Relaxed structures from a DFT study of an O vacancy near the interface of GeO2 on Ge(001)

They can include metastable forms and reference structures, such as a clean host or a free molecule. Learned potentials proposed many of the starting structures, and made any amorphous part.

A reaction's end (Ge124H8O62), relaxed in r2SCAN:
194
Lattice="11.3532 0 0 0 11.3532 0 0.4811 -0.3806 28.5721" pbc="T T T"
O 5.023 4.817 0.112
H 4.361 9.273 0.059
O 5.801 0.576 0.549
O 3.16 2.84 0.821
O 8.573 8.236 0.79
H 11.144 5.442 1.021
Ge 7.212 1.372 1.297
Ge 2.033 7.435 1.282
Ge 9.759 9.477 1.312
Ge 1.964 1.658 1.417
Ge 4.284 4.032 1.517
Ge 10.182 4.369 1.525
Ge 3.863 9.17 1.482
Ge 7.45 7.115 1.659
Ge 8.599 11.197 2.646
Ge 0.18 2.757 2.748
Ge 2.946 5.642 2.749
Ge 0.193 8.399 2.652
Ge 3.045 11.185 2.689
Ge 5.916 2.787 2.827
Ge 5.731 8.361 2.858
Ge 8.741 5.601 3.024
Ge 10.064 1.276 4.084
Ge 1.516 9.891 4.142
Ge 4.477 1.264 4.152
Ge 1.546 4.208 4.19
Ge 7.179 9.872 4.171
Ge 7.253 4.177 4.313
Ge 4.391 6.921 4.282
Ge 10.211 7.056 4.266
Ge 3.014 2.739 5.532
Ge 8.702 2.703 5.602
Ge 2.953 8.439 5.582
Ge 8.67 8.472 5.569
Ge 0.105 11.269 5.586
Ge 0.195 5.596 5.686
Ge 5.808 5.556 5.713
Ge 5.841 11.269 5.66
Ge 1.557 1.352 6.967
Ge 10.09 4.156 7.035
Ge 7.261 7.043 7.013
Ge 4.386 9.842 7.025
Ge 10.056 9.865 7.045
Ge 7.273 1.328 7.059
Ge 4.385 4.12 7.068
Ge 1.596 7.024 7.076
Ge 2.961 -0.064 8.405
Ge 0.168 2.75 8.443
Ge 8.659 5.603 8.418
Ge 5.828 8.437 8.444
Ge 8.664 -0.08 8.495
Ge 5.837 2.735 8.467
Ge 3 5.586 8.485
Ge 11.486 8.433 8.451
Ge 7.244 4.207 9.849
Ge 1.563 9.868 9.839
Ge 4.381 1.329 9.855
Ge 10.105 1.346 9.888
Ge 1.563 4.163 9.892
Ge 4.432 7.016 9.888
Ge 10.06 7.006 9.868
Ge 7.222 9.854 9.899
Ge 5.757 -0.091 11.289
Ge 11.519 -0.098 11.291
Ge 3.004 2.755 11.31
Ge 8.679 2.814 11.253
Ge 5.832 5.587 11.309
Ge 11.483 5.592 11.282
Ge 8.646 8.422 11.306
Ge 3.001 8.478 11.26
Ge 7.176 1.419 12.585
Ge 1.569 7.051 12.632
Ge 1.613 1.286 12.716
Ge 10.082 4.192 12.739
Ge 7.216 7.013 12.742
Ge 10.09 9.844 12.707
Ge 4.399 4.2 12.754
Ge 4.359 9.871 12.782
Ge 8.582 -0.002 13.927
Ge 5.814 2.743 14.149
Ge 11.559 2.721 14.067
Ge 2.959 5.688 14.1
Ge 11.555 8.407 14.126
Ge 8.66 5.631 14.161
Ge 5.768 8.424 14.17
Ge 2.958 -0.087 14.29
Ge 10.07 1.276 15.364
Ge 7.243 9.929 15.392
Ge 1.586 4.201 15.454
Ge 7.239 4.181 15.544
Ge 10.141 7.01 15.572
Ge 4.462 1.318 15.679
Ge 4.281 7.095 15.669
Ge 1.526 9.783 15.731
Ge 9.118 8.984 16.596
Ge 8.941 2.907 16.748
Ge 10.86 10.783 16.734
Ge 3.281 3.148 16.883
Ge 11.321 5.312 16.891
Ge 5.653 5.487 16.87
Ge 5.927 -0.162 17.002
O 10.049 4.155 17.299
Ge 2.967 8.494 17.352
O 4.489 4.297 17.516
H 6.861 0.73 17.818
H 2.396 -0.118 17.862
H 2.32 0.604 18.038
H 0.575 5.65 18.234
O 6.48 6.372 18.172
O 8.397 8.837 18.221
O 8.513 2.112 18.277
O 2.344 2.704 18.328
O 10.813 0.146 18.373
O 2.116 7.468 18.606
Ge 4.648 9.834 18.622
O 10.704 7.517 19.331
O 6.874 3.871 19.555
O 5.561 8.668 19.627
Ge 6.403 7.147 19.742
Ge 9.209 8.384 19.696
Ge 8.356 2.939 19.799
Ge 0.976 8.013 19.834
O 1.129 9.758 19.752
Ge 11.071 10.791 19.94
Ge 2.663 2.845 20.047
O 9.806 3.844 20.128
O 3.962 3.976 20.264
O 7.998 7.404 20.465
Ge 4.12 -0.072 20.593
O 2.944 1.234 20.643
O 9.725 9.829 20.551
Ge 5.603 4.306 20.697
O 1.292 3.604 20.788
O 5.668 6.04 20.905
O 11.434 0.754 20.991
O 8.119 1.801 21.101
O 5.665 0.577 21.168
Ge 11.022 3.804 21.379
O 1.258 7.555 21.495
O 3.552 10.113 21.781
Ge 6.621 1.761 22.014
O 5.954 3.386 22.145
O 10.901 5.387 22.055
O 5.715 8.324 22.56
Ge 11.154 1.051 22.691
O 10.624 2.714 22.682
Ge 0.426 6.684 22.782
Ge 4.427 9.416 23.105
O 9.98 -0.077 23.253
O 3.329 2.685 23.431
O 7.024 1.363 23.647
O 10.44 7.521 23.594
O 1.205 0.896 23.721
O 7.711 6.356 23.724
H 3.89 3.403 23.75
Ge 6.122 7.113 23.784
O 1.696 6.202 23.892
O 4.673 6.082 23.963
O 3.221 8.567 24.043
O 5.013 10.744 24.085
Ge 2.092 2.159 24.542
Ge 3.186 6.892 24.535
Ge 6.548 -0.007 24.606
Ge 9.249 6.686 24.608
O 7.907 10.239 24.666
O 1.052 3.517 24.886
Ge 9.493 10.997 24.917
O 10.089 5.222 25.088
O 6.021 8.187 25.177
O 10.502 9.735 25.552
H 9.456 0.896 25.768
O 2.855 1.461 25.951
Ge 11.279 4.28 25.967
O 8.744 7.593 26.034
O 6.39 0.634 26.231
O 3.092 6.709 26.274
Ge 7.1 7.997 26.524
O 1.718 10.154 26.491
O 10.402 2.99 26.78
O 11.804 7.704 26.938
Ge 11.537 9.423 26.896
Ge 2.668 0.137 27.06
O 0.886 5.08 27.204
O 6.393 6.603 27.297
Ge 1.749 6.61 27.424
O 6.915 9.443 27.494
O 4.199 10.758 27.486
Ge 5.941 10.925 27.533
O 8.138 4.36 27.639
Ge 9.374 3.229 28.196
Ge 6.963 5.406 28.442
O 10.81 9.92 28.415
O 1.782 0.689 28.466
O 8.613 1.66 28.506

A reaction's end (Ge124H8O62), relaxed in r2SCAN:
194
Lattice="11.3532 0 0 0 11.3532 0 0.4811 -0.3806 28.5721" pbc="T T T"
O 4.985 4.857 0.112
H 4.354 9.279 0.058
O 5.792 0.55 0.625
O 3.155 2.833 0.815
O 8.559 8.232 0.785
H 11.121 5.437 1.004
Ge 7.213 1.366 1.33
Ge 2.043 7.44 1.274
Ge 9.752 9.469 1.312
Ge 1.953 1.655 1.409
Ge 4.27 4.034 1.51
Ge 10.165 4.373 1.542
Ge 3.861 9.174 1.483
Ge 7.441 7.113 1.667
Ge 0.184 8.385 2.642
Ge 0.163 2.748 2.743
Ge 2.927 5.632 2.744
Ge 3.028 11.182 2.687
Ge 8.592 11.181 2.657
Ge 5.902 2.791 2.828
Ge 5.718 8.353 2.861
Ge 8.726 5.601 3.04
Ge 4.459 1.26 4.146
Ge 10.05 1.264 4.084
Ge 1.497 9.879 4.133
Ge 1.527 4.197 4.186
Ge 7.162 9.86 4.174
Ge 7.233 4.171 4.318
Ge 4.37 6.907 4.274
Ge 10.2 7.052 4.27
Ge 2.988 2.721 5.528
Ge 8.674 2.682 5.596
Ge 2.925 8.417 5.57
Ge 8.646 8.455 5.571
Ge 11.434 11.248 5.581
Ge 5.777 5.54 5.711
Ge 0.169 5.575 5.684
Ge 5.812 11.252 5.653
Ge 1.529 1.327 6.959
Ge 10.059 4.132 7.026
Ge 7.23 7.022 7.006
Ge 4.354 9.816 7.009
Ge 10.029 9.846 7.042
Ge 7.242 1.305 7.053
Ge 4.355 4.099 7.064
Ge 1.568 7.002 7.07
Ge 2.921 -0.106 8.388
Ge 11.482 2.719 8.431
Ge 8.617 5.57 8.405
Ge 5.789 8.409 8.433
Ge 11.448 8.401 8.443
Ge 8.627 -0.108 8.49
Ge 5.798 2.703 8.46
Ge 2.962 5.556 8.479
Ge 4.335 1.282 9.831
Ge 7.206 4.17 9.839
Ge 1.522 9.831 9.833
Ge 10.066 1.315 9.879
Ge 1.518 4.13 9.879
Ge 4.393 6.985 9.877
Ge 10.013 6.971 9.85
Ge 7.181 9.819 9.886
Ge 8.639 2.778 11.248
Ge 5.712 -0.128 11.27
Ge 11.468 -0.139 11.281
Ge 2.944 2.69 11.279
Ge 5.784 5.542 11.292
Ge 11.422 5.55 11.263
Ge 2.952 8.431 11.254
Ge 8.594 8.377 11.29
Ge 7.13 1.379 12.568
Ge 1.502 6.999 12.613
Ge 1.545 1.248 12.713
Ge 4.341 4.124 12.699
Ge 10.034 4.154 12.741
Ge 7.17 6.959 12.728
Ge 10.032 9.801 12.688
Ge 4.312 9.835 12.76
Ge 8.519 -0.054 13.912
Ge 2.863 5.555 14.027
Ge 5.765 2.709 14.118
Ge 11.487 2.671 14.087
Ge 5.705 8.364 14.133
Ge 11.492 8.368 14.107
Ge 8.609 5.583 14.168
Ge 2.909 -0.122 14.267
Ge 9.986 1.224 15.377
Ge 7.184 9.863 15.362
Ge 1.533 4.119 15.495
Ge 7.181 4.122 15.546
Ge 4.195 6.945 15.521
Ge 4.42 1.289 15.646
Ge 10.096 6.964 15.573
Ge 1.48 9.739 15.695
Ge 9.073 8.948 16.574
Ge 10.823 10.74 16.715
Ge 8.842 2.835 16.799
Ge 5.583 5.455 16.826
Ge 3.267 3.086 16.924
Ge 11.25 5.251 16.904
Ge 5.838 11.115 16.943
Ge 2.872 8.274 17.156
O 9.936 4.126 17.268
O 4.426 4.298 17.546
H 6.755 0.583 17.85
O 6.36 6.5 18.041
O 8.355 8.861 18.203
O 10.735 0.133 18.342
H 0.468 5.538 18.273
Ge 4.463 9.651 18.337
O 8.389 2.149 18.381
O 2.463 2.555 18.413
O 2.001 7.348 18.485
H 3.506 10.482 19.189
O 10.608 7.448 19.324
O 5.48 8.79 19.528
Ge 6.298 7.26 19.622
O 1.061 9.687 19.589
O 7.085 4.206 19.681
Ge 0.907 7.95 19.729
Ge 9.148 8.379 19.68
H 5.251 0.51 19.763
Ge 8.406 3.056 19.872
Ge 11.054 10.755 19.89
Ge 2.763 2.875 20.108
O 9.977 3.781 20.087
O 4.329 3.604 20.331
O 7.879 7.435 20.406
O 9.708 9.808 20.538
O 1.457 3.842 20.736
O 5.423 6.207 20.737
Ge 5.737 4.501 20.778
O 11.518 0.698 20.926
O 2.891 1.329 20.896
Ge 4.439 0.514 21.042
O 8.026 1.986 21.214
Ge 11.171 3.853 21.358
O 1.236 7.566 21.404
O 3.998 10.323 21.737
O 10.944 5.388 22.117
O 5.442 1.243 22.255
Ge 6.803 2.283 22.444
O 6.296 3.963 22.362
Ge 11.351 1.041 22.631
O 10.809 2.699 22.608
O 5.899 8.424 22.595
Ge 0.469 6.737 22.758
O 10.181 -0.061 23.247
Ge 4.676 9.58 23.155
O 1.434 0.953 23.626
O 3.414 2.976 23.595
O 10.499 7.56 23.607
O 1.791 6.338 23.84
O 7.792 6.402 23.757
Ge 6.218 7.183 23.811
H 3.74 3.815 23.944
O 4.728 6.202 23.946
O 7.328 1.75 24.013
O 3.359 8.731 23.954
O 5.219 10.81 24.286
Ge 3.261 7.069 24.491
Ge 2.164 2.242 24.564
Ge 9.318 6.742 24.647
Ge 6.698 0.261 24.729
O 8.025 10.471 24.695
Ge 9.656 -0.245 24.914
O 0.992 3.489 24.893
O 10.131 5.274 25.148
O 6.102 8.239 25.21
O 10.541 9.763 25.569
H 9.757 1.022 25.738
O 2.892 1.485 25.961
Ge 11.307 4.309 26.014
O 8.803 7.648 26.071
O 3.127 6.877 26.231
O 6.473 0.76 26.392
O 1.754 10.152 26.499
Ge 7.157 8.035 26.569
O 10.424 3.035 26.843
Ge 11.565 9.438 26.915
O 0.458 7.714 26.962
Ge 2.698 0.149 27.055
O 1.009 5.098 27.178
O 6.432 6.631 27.306
Ge 1.809 6.664 27.398
O 6.96 9.483 27.53
O 4.229 10.775 27.485
Ge 5.967 10.951 27.579
O 8.101 4.336 27.653
Ge 9.351 3.232 28.23
O 10.827 9.927 28.432
O 1.787 0.691 28.451
O 8.62 1.648 28.536
Ge 6.951 5.41 28.452

A reaction's end (Ge124H8O62), relaxed in r2SCAN:
194
Lattice="11.3532 0 0 0 11.3532 0 0.4811 -0.3806 28.5721" pbc="T T T"
O 5.024 4.818 0.115
H 4.363 9.273 0.063
O 5.802 0.577 0.552
O 3.161 2.841 0.824
O 8.573 8.237 0.793
H 11.146 5.444 1.025
Ge 7.214 1.373 1.301
Ge 2.035 7.436 1.286
Ge 9.76 9.477 1.315
Ge 1.966 1.659 1.421
Ge 4.285 4.033 1.521
Ge 10.184 4.369 1.528
Ge 3.865 9.171 1.486
Ge 7.451 7.116 1.663
Ge 8.6 11.197 2.65
Ge 0.195 8.4 2.655
Ge 3.046 11.186 2.693
Ge 0.181 2.758 2.751
Ge 5.917 2.788 2.83
Ge 2.948 5.643 2.753
Ge 5.733 8.361 2.862
Ge 8.742 5.601 3.028
Ge 10.066 1.277 4.088
Ge 1.518 9.891 4.145
Ge 4.479 1.264 4.156
Ge 1.548 4.208 4.194
Ge 7.181 9.872 4.175
Ge 7.255 4.177 4.317
Ge 4.392 6.921 4.286
Ge 10.212 7.056 4.27
Ge 3.016 2.739 5.536
Ge 8.703 2.703 5.605
Ge 2.954 8.439 5.585
Ge 8.672 8.472 5.573
Ge 0.107 11.269 5.589
Ge 0.197 5.596 5.69
Ge 5.81 5.557 5.716
Ge 5.843 11.269 5.664
Ge 1.559 1.352 6.971
Ge 10.092 4.156 7.038
Ge 7.263 7.044 7.016
Ge 4.388 9.842 7.029
Ge 10.058 9.865 7.048
Ge 7.275 1.328 7.063
Ge 4.387 4.12 7.072
Ge 1.598 7.024 7.08
Ge 2.963 -0.065 8.408
Ge 0.169 2.75 8.446
Ge 8.661 5.603 8.421
Ge 5.83 8.437 8.448
Ge 8.666 -0.081 8.499
Ge 5.839 2.735 8.471
Ge 3.002 5.585 8.489
Ge 11.488 8.433 8.455
Ge 1.565 9.868 9.843
Ge 4.383 1.328 9.858
Ge 10.107 1.345 9.891
Ge 1.565 4.163 9.896
Ge 7.246 4.207 9.852
Ge 4.434 7.016 9.891
Ge 10.062 7.006 9.871
Ge 7.225 9.853 9.902
Ge 5.759 -0.091 11.292
Ge 11.521 -0.098 11.295
Ge 3.007 2.754 11.313
Ge 8.681 2.814 11.257
Ge 5.835 5.587 11.313
Ge 11.485 5.591 11.285
Ge 8.648 8.422 11.309
Ge 3.003 8.477 11.264
Ge 7.179 1.419 12.588
Ge 1.571 7.05 12.635
Ge 1.615 1.285 12.719
Ge 10.084 4.192 12.742
Ge 7.219 7.013 12.746
Ge 10.092 9.843 12.71
Ge 4.401 4.199 12.757
Ge 4.362 9.871 12.786
Ge 8.584 -0.003 13.931
Ge 11.56 2.721 14.07
Ge 2.961 5.688 14.103
Ge 11.558 8.406 14.13
Ge 5.817 2.742 14.152
Ge 8.663 5.631 14.164
Ge 5.77 8.423 14.173
Ge 2.96 -0.087 14.294
Ge 10.072 1.275 15.368
Ge 7.245 9.928 15.395
Ge 1.59 4.199 15.458
Ge 7.242 4.181 15.547
Ge 10.144 7.009 15.575
Ge 4.465 1.317 15.682
Ge 4.283 7.095 15.672
Ge 1.528 9.782 15.734
Ge 9.121 8.983 16.599
Ge 10.862 10.782 16.737
Ge 8.944 2.906 16.752
Ge 3.285 3.147 16.886
Ge 11.325 5.311 16.895
Ge 5.656 5.487 16.873
Ge 5.93 -0.163 17.005
O 10.051 4.154 17.303
Ge 2.969 8.493 17.356
O 4.493 4.297 17.518
H 6.863 0.73 17.822
H 2.396 -0.118 17.874
H 2.316 0.607 18.037
H 0.578 5.648 18.238
O 6.482 6.373 18.176
O 8.4 8.835 18.224
O 8.515 2.112 18.28
O 2.347 2.704 18.331
O 10.814 0.146 18.376
O 2.118 7.468 18.61
Ge 4.649 9.835 18.625
O 10.707 7.516 19.337
O 6.877 3.872 19.559
O 5.563 8.669 19.63
Ge 6.404 7.148 19.745
Ge 9.211 8.384 19.7
Ge 8.358 2.939 19.802
Ge 0.978 8.013 19.838
O 1.131 9.758 19.756
Ge 11.073 10.791 19.943
Ge 2.666 2.845 20.05
O 9.808 3.844 20.131
O 3.965 3.976 20.265
O 7.999 7.405 20.469
Ge 4.121 -0.071 20.596
O 2.945 1.235 20.649
O 9.726 9.829 20.554
Ge 5.605 4.306 20.7
O 1.294 3.605 20.789
O 5.669 6.041 20.909
O 11.436 0.755 20.994
O 8.121 1.802 21.104
O 5.668 0.577 21.17
Ge 11.024 3.804 21.381
O 1.261 7.556 21.499
O 3.554 10.113 21.784
Ge 6.623 1.761 22.016
O 5.956 3.386 22.149
O 10.904 5.388 22.057
O 5.716 8.325 22.564
Ge 11.155 1.052 22.694
O 10.627 2.715 22.685
Ge 0.428 6.684 22.786
Ge 4.429 9.416 23.108
O 9.981 -0.076 23.255
O 3.332 2.686 23.437
O 7.026 1.363 23.65
O 10.442 7.521 23.597
O 1.205 0.897 23.726
O 7.713 6.357 23.728
H 3.895 3.401 23.759
Ge 6.124 7.114 23.788
O 1.698 6.202 23.896
O 4.675 6.083 23.967
O 3.223 8.568 24.047
O 5.015 10.745 24.087
Ge 2.093 2.16 24.546
Ge 3.188 6.893 24.539
Ge 6.55 -0.007 24.609
Ge 9.251 6.687 24.612
O 7.909 10.239 24.669
O 1.054 3.518 24.89
Ge 9.495 10.998 24.919
O 10.091 5.223 25.091
O 6.023 8.189 25.181
O 10.505 9.736 25.554
H 9.458 0.896 25.771
O 2.856 1.462 25.956
Ge 11.28 4.281 25.97
O 8.746 7.594 26.037
O 6.391 0.635 26.233
O 3.093 6.709 26.278
Ge 7.103 7.999 26.528
O 1.72 10.152 26.496
O 10.403 2.99 26.784
O 11.805 7.703 26.941
Ge 11.538 9.423 26.899
Ge 2.669 0.137 27.064
O 0.887 5.08 27.208
O 6.395 6.604 27.3
Ge 1.75 6.611 27.428
O 6.917 9.444 27.499
O 4.201 10.759 27.489
Ge 5.943 10.926 27.536
O 8.139 4.361 27.643
Ge 9.375 3.23 28.2
Ge 6.964 5.406 28.445
O 10.81 9.92 28.418
O 1.783 0.689 28.47
O 8.614 1.661 28.509

A reaction's end (Ge124H8O62), relaxed in r2SCAN:
194
Lattice="11.3532 0 0 0 11.3532 0 0.4811 -0.3806 28.5721" pbc="T T T"
O 4.987 4.853 0.116
H 4.356 9.273 0.06
O 5.794 0.544 0.628
O 3.159 2.827 0.818
O 8.563 8.227 0.788
H 11.123 5.429 1.004
Ge 7.216 1.359 1.333
Ge 2.046 7.433 1.277
Ge 9.756 9.462 1.316
Ge 1.956 1.65 1.411
Ge 4.274 4.027 1.513
Ge 10.167 4.366 1.546
Ge 3.864 9.167 1.486
Ge 7.445 7.107 1.669
Ge 0.188 8.378 2.645
Ge 0.167 2.741 2.746
Ge 2.93 5.626 2.747
Ge 3.031 11.175 2.689
Ge 8.596 11.174 2.66
Ge 5.906 2.785 2.83
Ge 5.722 8.347 2.863
Ge 8.729 5.595 3.043
Ge 4.462 1.253 4.148
Ge 10.053 1.257 4.087
Ge 1.501 9.872 4.136
Ge 1.53 4.19 4.19
Ge 7.166 9.853 4.177
Ge 7.237 4.165 4.321
Ge 4.374 6.9 4.277
Ge 10.203 7.045 4.274
Ge 2.991 2.714 5.531
Ge 8.678 2.676 5.599
Ge 2.928 8.41 5.573
Ge 8.649 8.448 5.574
Ge 11.438 11.241 5.584
Ge 5.781 5.534 5.714
Ge 0.172 5.568 5.687
Ge 5.815 11.246 5.655
Ge 1.533 1.32 6.962
Ge 10.063 4.125 7.029
Ge 7.234 7.015 7.009
Ge 4.358 9.809 7.012
Ge 10.033 9.839 7.045
Ge 7.246 1.298 7.055
Ge 4.359 4.092 7.066
Ge 1.572 6.995 7.072
Ge 11.486 2.711 8.434
Ge 8.621 5.563 8.408
Ge 5.793 8.402 8.436
Ge 11.452 8.394 8.446
Ge 2.925 11.24 8.391
Ge 5.802 2.696 8.463
Ge 2.965 5.549 8.482
Ge 8.631 11.238 8.492
Ge 4.34 1.274 9.834
Ge 7.211 4.163 9.842
Ge 1.527 9.824 9.836
Ge 10.07 1.308 9.882
Ge 1.523 4.122 9.882
Ge 4.397 6.978 9.88
Ge 10.017 6.963 9.853
Ge 7.185 9.812 9.889
Ge 5.716 -0.136 11.273
Ge 11.472 -0.147 11.283
Ge 2.949 2.682 11.282
Ge 8.642 2.77 11.251
Ge 5.789 5.535 11.294
Ge 11.427 5.542 11.266
Ge 2.956 8.424 11.257
Ge 8.598 8.37 11.293
Ge 7.133 1.371 12.571
Ge 1.507 6.992 12.615
Ge 1.55 1.24 12.715
Ge 4.346 4.117 12.702
Ge 10.039 4.146 12.744
Ge 7.174 6.952 12.731
Ge 10.037 9.793 12.69
Ge 4.316 9.828 12.763
Ge 8.523 -0.062 13.914
Ge 2.869 5.548 14.03
Ge 5.769 2.701 14.123
Ge 11.492 2.663 14.089
Ge 5.71 8.357 14.136
Ge 11.496 8.359 14.11
Ge 8.613 5.575 14.17
Ge 2.913 -0.129 14.27
Ge 9.991 1.215 15.378
Ge 7.189 9.856 15.364
Ge 1.539 4.112 15.496
Ge 4.2 6.936 15.525
Ge 4.423 1.281 15.65
Ge 7.188 4.114 15.55
Ge 10.1 6.955 15.575
Ge 1.485 9.73 15.697
Ge 9.077 8.94 16.575
Ge 10.827 10.73 16.717
Ge 8.85 2.826 16.802
Ge 5.588 5.446 16.83
Ge 3.27 3.079 16.928
Ge 11.257 5.243 16.905
Ge 5.842 11.109 16.946
Ge 2.878 8.267 17.159
O 9.952 4.109 17.275
O 4.431 4.29 17.551
H 6.756 0.58 17.854
O 6.366 6.492 18.044
O 8.36 8.852 18.205
O 10.739 0.123 18.343
H 0.476 5.536 18.272
Ge 4.468 9.644 18.34
O 8.396 2.139 18.383
O 2.459 2.554 18.415
O 2.008 7.345 18.491
H 3.513 10.476 19.192
O 10.615 7.443 19.327
O 5.485 8.783 19.53
Ge 6.303 7.253 19.625
O 1.066 9.682 19.601
O 7.069 4.184 19.674
Ge 0.913 7.945 19.735
Ge 9.153 8.371 19.682
H 5.259 0.504 19.77
Ge 8.398 3.045 19.873
Ge 11.056 10.75 19.893
Ge 2.755 2.868 20.112
O 9.96 3.786 20.099
O 4.313 3.609 20.344
O 7.884 7.427 20.408
O 9.71 9.802 20.54
O 1.443 3.828 20.74
O 5.428 6.201 20.741
Ge 5.732 4.493 20.779
O 11.512 0.698 20.926
O 2.889 1.318 20.892
Ge 4.439 0.508 21.044
O 8.018 1.971 21.211
Ge 11.159 3.846 21.365
O 1.241 7.554 21.408
O 3.999 10.316 21.739
O 10.943 5.38 22.128
O 5.431 1.246 22.262
Ge 6.8 2.275 22.445
O 6.301 3.958 22.36
Ge 11.346 1.034 22.632
O 10.795 2.69 22.613
O 5.902 8.418 22.598
Ge 0.472 6.729 22.763
O 10.183 -0.074 23.25
Ge 4.679 9.573 23.157
O 1.432 0.949 23.623
O 3.41 2.971 23.593
O 10.504 7.555 23.613
O 1.794 6.331 23.846
O 7.796 6.397 23.76
Ge 6.221 7.177 23.814
H 3.737 3.81 23.943
O 4.732 6.196 23.949
O 7.33 1.74 24.012
O 3.362 8.724 23.956
O 5.222 10.805 24.287
Ge 3.265 7.063 24.495
Ge 2.162 2.236 24.563
Ge 6.7 0.254 24.732
Ge 9.321 6.738 24.651
O 8.027 10.463 24.701
Ge 9.659 -0.252 24.917
O 0.989 3.482 24.893
O 10.13 5.269 25.156
O 6.103 8.233 25.213
O 10.542 9.756 25.575
H 9.76 1.017 25.737
O 2.892 1.479 25.96
Ge 11.308 4.303 26.017
O 8.805 7.644 26.074
O 3.131 6.873 26.236
O 6.475 0.754 26.394
O 1.757 10.147 26.502
Ge 7.159 8.03 26.572
O 10.427 3.029 26.848
Ge 11.569 9.432 26.919
O 0.462 7.708 26.966
Ge 2.7 0.145 27.056
O 1.014 5.091 27.178
O 6.435 6.625 27.309
Ge 1.812 6.657 27.401
O 6.96 9.478 27.533
O 4.23 10.771 27.488
Ge 5.969 10.947 27.582
O 8.102 4.328 27.657
Ge 9.353 3.225 28.234
O 10.833 9.921 28.437
O 1.789 0.688 28.451
O 8.623 1.64 28.539
Ge 6.954 5.404 28.454
